Relaxed crystal structures

Nb3N4 (P63/m), relaxed in r2SCAN:
{"group": "P6_3/m", "cell": {"a": 8.364, "c": 3.092}, "sites": [["Nb", "6h", 0.4638, 0.1393, 0.25], ["N", "2c", "1/3", "2/3", 0.25], ["N", "6h", 0.3772, 0.3307, 0.25]]}

BaN6 (P63/m), relaxed in r2SCAN:
{"group": "P6_3/m", "cell": {"a": 9.589, "c": 4.367}, "sites": [["Ba", "2c", "1/3", "2/3", 0.25], ["N", "6h", 0.4774, 0.3687, 0.25], ["N", "6h", 0.3766, 0.3986, 0.25]]}

BaN6 (P63/m), relaxed in PBEsol:
{"group": "P6_3/m", "cell": {"a": 9.547, "c": 4.254}, "sites": [["Ba", "2c", "1/3", "2/3", 0.25], ["N", "6h", 0.4752, 0.37, 0.25], ["N", "6h", 0.3783, 0.4064, 0.25]]}

YN6 (P63/m), relaxed in r2SCAN:
{"group": "P6_3/m", "cell": {"a": 8.372, "c": 3.81}, "sites": [["Y", "2c", "1/3", "2/3", 0.25], ["N", "6h", 0.4701, 0.3567, 0.25], ["N", "6h", 0.3611, 0.4023, 0.25]]}

ThN6 (P63/m), relaxed in r2SCAN:
{"group": "P6_3/m", "cell": {"a": 8.631, "c": 3.908}, "sites": [["Th", "2c", "1/3", "2/3", 0.25], ["N", "6h", 0.4803, 0.3671, 0.25], ["N", "6h", 0.3671, 0.4041, 0.25]]}

ScN6 (P63/m), relaxed in r2SCAN:
{"group": "P6_3/m", "cell": {"a": 7.967, "c": 3.719}, "sites": [["Sc", "2c", "1/3", "2/3", 0.25], ["N", "6h", 0.4657, 0.351, 0.25], ["N", "6h", 0.3559, 0.4043, 0.25]]}

LuN6 (P63/m), relaxed in r2SCAN:
{"group": "P6_3/m", "cell": {"a": 8.161, "c": 3.73}, "sites": [["Lu", "2c", "1/3", "2/3", 0.25], ["N", "6h", 0.4703, 0.3546, 0.25], ["N", "6h", 0.3573, 0.4002, 0.25]]}

HfN6 (P63/m), relaxed in r2SCAN:
{"group": "P6_3/m", "cell": {"a": 7.788, "c": 3.636}, "sites": [["Hf", "2c", "1/3", "2/3", 0.25], ["N", "6h", 0.4742, 0.3539, 0.25], ["N", "6h", 0.3527, 0.4004, 0.25]]}

MgN6 (P63/m), relaxed in PBEsol:
{"group": "P6_3/m", "cell": {"a": 8.435, "c": 3.143}, "sites": [["Mg", "2c", "1/3", "2/3", 0.25], ["N", "6h", 0.4739, 0.3366, 0.25], ["N", "6h", 0.3429, 0.3445, 0.25]]}
